Relaxed structures: P4/mmm TiAl(101) on Pm-3n V3Ge(100)

5 cells of TiAl(101) on 3 of V3Ge(100), with [10-1] along [010]; the film is strained by +1.1% and −4.2% in the plane and +0.4% along its normal. The learned potential PET-MAD placed the film on the substrate, for up to three pairs of terminations. DFT then relaxed up to 6 Å on each side of the interface, with the rest of the substrate held and the rest of the film rigid, and the same atoms of each slab alone.

The interface (25 Al, 15 Ge, 25 Ti and 45 V atoms), relaxed in r2SCAN+rVV10:
110
Lattice="4.7298 0 0 0 14.1894 0 0 0 35.84" pbc="T T F"
V 4.724 2.364 6.956
V 4.724 7.093 6.956
V 4.724 11.823 6.956
Ge 4.727 -0.001 7.898
Ge 4.727 4.729 7.898
Ge 4.727 9.459 7.898
V 2.363 1.23 8.115
V 2.363 3.496 8.103
V 2.363 5.96 8.115
V 2.363 8.226 8.103
V 2.363 10.689 8.115
V 2.363 12.956 8.103
V 0.002 2.365 9.081
V 0.002 7.095 9.081
V 0.002 11.825 9.081
V 1.189 0.002 10.36
V 3.545 0.002 10.36
Ge 2.367 2.367 10.434
V 1.189 4.732 10.36
V 3.545 4.732 10.36
Ge 2.367 7.097 10.434
V 1.189 9.461 10.36
V 3.545 9.462 10.36
Ge 2.367 11.827 10.434
V 0.003 2.365 11.558
V 0.003 7.095 11.558
V 0.003 11.825 11.558
Ge 0.001 0.001 12.75
V 2.365 3.526 12.748
Ge 4.729 4.707 12.706
V 2.365 5.879 12.681
V 2.365 8.313 12.68
Ge 4.728 9.485 12.707
V 2.365 10.666 12.749
V 2.367 1.179 12.767
V 2.367 13.013 12.766
V 4.725 7.096 13.833
V 4.728 2.364 13.955
V 4.728 11.829 13.955
Ge 2.359 7.097 14.922
V 3.537 4.734 15.047
V 3.538 9.459 15.048
V 1.225 0.002 15.109
Ge 2.365 2.375 15.107
V 1.178 4.732 15.053
V 1.179 9.462 15.054
Ge 2.365 11.819 15.107
V 3.555 0.002 15.157
V 4.721 7.097 16.165
V 0.014 2.428 16.534
V 0.015 11.766 16.535
V 2.299 5.997 17.215
V 2.301 8.196 17.217
Ge 4.675 4.889 17.346
Ge 4.676 9.305 17.347
Ge 0.078 0.003 17.409
V 2.447 1.232 17.429
V 2.279 3.66 17.383
V 2.281 10.534 17.383
V 2.447 12.963 17.429
Ti 0.677 7.099 19.187
Ti 0.884 1.409 19.58
Al 3.245 2.767 19.629
Al 3.246 11.431 19.629
Ti 0.884 12.79 19.581
Al 3.232 0.005 19.711
Ti 0.896 4.195 19.669
Al 3.159 5.611 19.652
Al 3.16 8.589 19.653
Ti 0.896 10.004 19.669
Al 1.628 0.005 21.924
Ti 3.999 1.421 21.93
Al 1.624 2.821 21.936
Ti 3.959 4.26 21.905
Al 1.625 5.705 21.883
Ti 4.031 7.1 21.874
Al 1.624 8.495 21.883
Ti 3.959 9.94 21.905
Al 1.624 11.378 21.936
Ti 3.999 12.779 21.93
Al 0.026 0.005 24.232
Ti 2.391 1.424 24.232
Al 0.026 2.843 24.232
Ti 2.391 4.262 24.232
Al 0.026 5.681 24.232
Ti 2.391 7.1 24.232
Al 0.026 8.519 24.232
Ti 2.391 9.938 24.232
Al 0.026 11.357 24.232
Ti 2.391 12.775 24.232
Ti 0.807 1.422 26.53
Ti 0.807 4.26 26.53
Ti 0.807 7.098 26.53
Ti 0.807 9.936 26.53
Ti 0.807 12.773 26.53
Al 3.173 0.005 26.551
Al 3.173 2.843 26.551
Al 3.173 5.68 26.551
Al 3.173 8.518 26.551
Al 3.173 11.356 26.551
Ti 3.944 1.421 28.815
Ti 3.944 4.259 28.815
Ti 3.944 7.097 28.815
Ti 3.944 9.935 28.815
Ti 3.944 12.773 28.815
Al 1.597 0.001 28.951
Al 1.597 2.839 28.951
Al 1.597 5.676 28.951
Al 1.597 8.514 28.951
Al 1.597 11.352 28.951

The strained slab of P4/mmm TiAl(101) alone (25 Al and 25 Ti atoms), relaxed in r2SCAN+rVV10:
50
Lattice="4.7298 0 0 0 14.1894 0 0 0 23.04" pbc="T T F"
Al 3.175 0.008 6.815
Al 3.175 2.845 6.815
Al 3.175 5.684 6.815
Al 3.175 8.521 6.815
Al 3.175 11.359 6.815
Ti 0.821 1.427 6.963
Ti 0.82 4.264 6.963
Ti 0.82 7.103 6.963
Ti 0.82 9.941 6.963
Ti 0.821 12.778 6.963
Al 1.616 0.009 9.205
Ti 3.973 1.428 9.21
Al 1.616 2.846 9.205
Ti 3.973 4.266 9.21
Al 1.616 5.684 9.205
Ti 3.973 7.104 9.21
Al 1.616 8.522 9.205
Ti 3.973 9.941 9.21
Al 1.616 11.36 9.205
Ti 3.973 12.779 9.21
Al 0.031 0.009 11.522
Ti 2.396 1.428 11.522
Al 0.031 2.847 11.522
Ti 2.396 4.266 11.522
Al 0.031 5.685 11.522
Ti 2.396 7.104 11.522
Al 0.031 8.523 11.522
Ti 2.396 9.942 11.522
Al 0.031 11.361 11.522
Ti 2.396 12.78 11.522
Al 3.178 0.009 13.841
Ti 0.812 1.426 13.821
Al 3.178 2.847 13.841
Ti 0.812 4.264 13.821
Al 3.178 5.684 13.841
Ti 0.812 7.102 13.821
Al 3.178 8.522 13.841
Ti 0.812 9.94 13.821
Al 3.178 11.36 13.841
Ti 0.812 12.778 13.821
Ti 3.949 1.425 16.106
Ti 3.949 4.263 16.106
Ti 3.949 7.101 16.106
Ti 3.949 9.939 16.106
Ti 3.949 12.777 16.106
Al 1.601 0.005 16.241
Al 1.601 2.843 16.241
Al 1.601 5.681 16.241
Al 1.601 8.518 16.241
Al 1.601 11.356 16.241

The interface (25 Al, 15 Ge, 25 Ti and 45 V atoms), relaxed in r2SCAN+rVV10:
110
Lattice="4.7298 0 0 0 14.1894 0 0 0 34.56" pbc="T T F"
Ge 2.359 2.367 6.549
Ge 2.359 7.096 6.549
Ge 2.359 11.826 6.549
V 1.033 -0.001 6.617
V 3.694 -0.001 6.617
V 1.033 4.729 6.617
V 3.694 4.729 6.617
V 1.033 9.459 6.617
V 3.694 9.459 6.617
V 4.727 2.367 7.587
V 4.727 7.096 7.587
V 4.727 11.826 7.587
Ge 4.727 0 8.949
V 2.361 1.178 8.881
V 2.363 3.553 8.881
Ge 4.727 4.73 8.949
V 2.361 5.908 8.881
V 2.363 8.282 8.881
Ge 4.727 9.459 8.949
V 2.361 10.638 8.881
V 2.363 13.012 8.881
V 0 2.365 10.035
V 0 7.095 10.035
V 0 11.825 10.035
V 1.182 0 11.233
V 3.547 0 11.233
Ge 2.365 2.365 11.233
V 1.182 4.73 11.233
V 3.547 4.73 11.233
Ge 2.365 7.095 11.233
V 1.182 9.46 11.233
V 3.547 9.46 11.233
Ge 2.365 11.825 11.233
V 4.726 2.383 12.429
V 4.724 7.084 12.425
V 0.018 11.828 12.418
V 2.365 10.635 13.542
V 2.362 13.021 13.54
Ge 4.717 0.017 13.602
V 2.355 1.206 13.594
V 2.351 3.54 13.578
Ge 4.716 4.736 13.619
V 2.351 5.934 13.592
V 2.354 8.257 13.596
Ge 4.722 9.447 13.601
V 0.075 11.826 14.71
V 4.704 2.37 14.771
V 4.687 7.101 14.782
Ge 2.512 11.83 15.82
V 1.22 14.087 15.926
Ge 2.318 2.336 15.965
V 3.516 4.74 16.035
Ge 2.3 7.131 16.005
V 1.196 9.566 15.956
V 1.121 4.728 16.059
V 3.579 9.459 16.077
V 3.612 0.014 16.173
V 0.19 11.809 16.824
V 4.685 2.451 16.907
V 4.665 7.052 16.927
Ti 2.352 11.726 18.446
Ti 2.156 0.533 18.515
Ti 2.277 3.271 18.524
Al 4.632 4.686 18.513
Ti 2.267 6.045 18.53
Ti 2.205 8.735 18.472
Al 4.596 10.068 18.632
Al 4.567 13.367 18.735
Al 4.559 1.772 19.137
Al 4.584 7.468 19.198
Al 2.948 10.308 20.926
Ti 0.555 11.727 20.915
Al 2.936 13.148 20.948
Al 2.974 4.64 20.963
Ti 0.576 0.348 21.145
Al 2.905 1.806 21.068
Ti 0.592 3.259 21.104
Ti 0.598 6.005 21.143
Al 2.905 7.471 21.082
Ti 0.587 8.936 21.148
Ti 3.694 0.379 23.375
Al 1.329 1.798 23.375
Ti 3.694 3.217 23.375
Al 1.329 4.636 23.375
Ti 3.694 6.055 23.375
Al 1.329 7.473 23.375
Ti 3.694 8.892 23.375
Al 1.329 10.311 23.375
Ti 3.694 11.73 23.375
Al 1.329 13.149 23.375
Ti 2.111 0.377 25.674
Al 4.476 1.797 25.694
Ti 2.111 3.215 25.674
Al 4.476 4.635 25.694
Ti 2.111 6.052 25.674
Al 4.476 7.473 25.694
Ti 2.111 8.89 25.674
Al 4.476 10.311 25.694
Ti 2.111 11.728 25.674
Al 4.476 13.149 25.694
Ti 0.518 0.376 27.958
Ti 0.518 3.214 27.958
Ti 0.518 6.052 27.958
Ti 0.518 8.89 27.958
Ti 0.518 11.727 27.958
Al 2.9 1.793 28.094
Al 2.9 4.631 28.094
Al 2.9 7.469 28.094
Al 2.9 10.307 28.094
Al 2.9 13.145 28.094
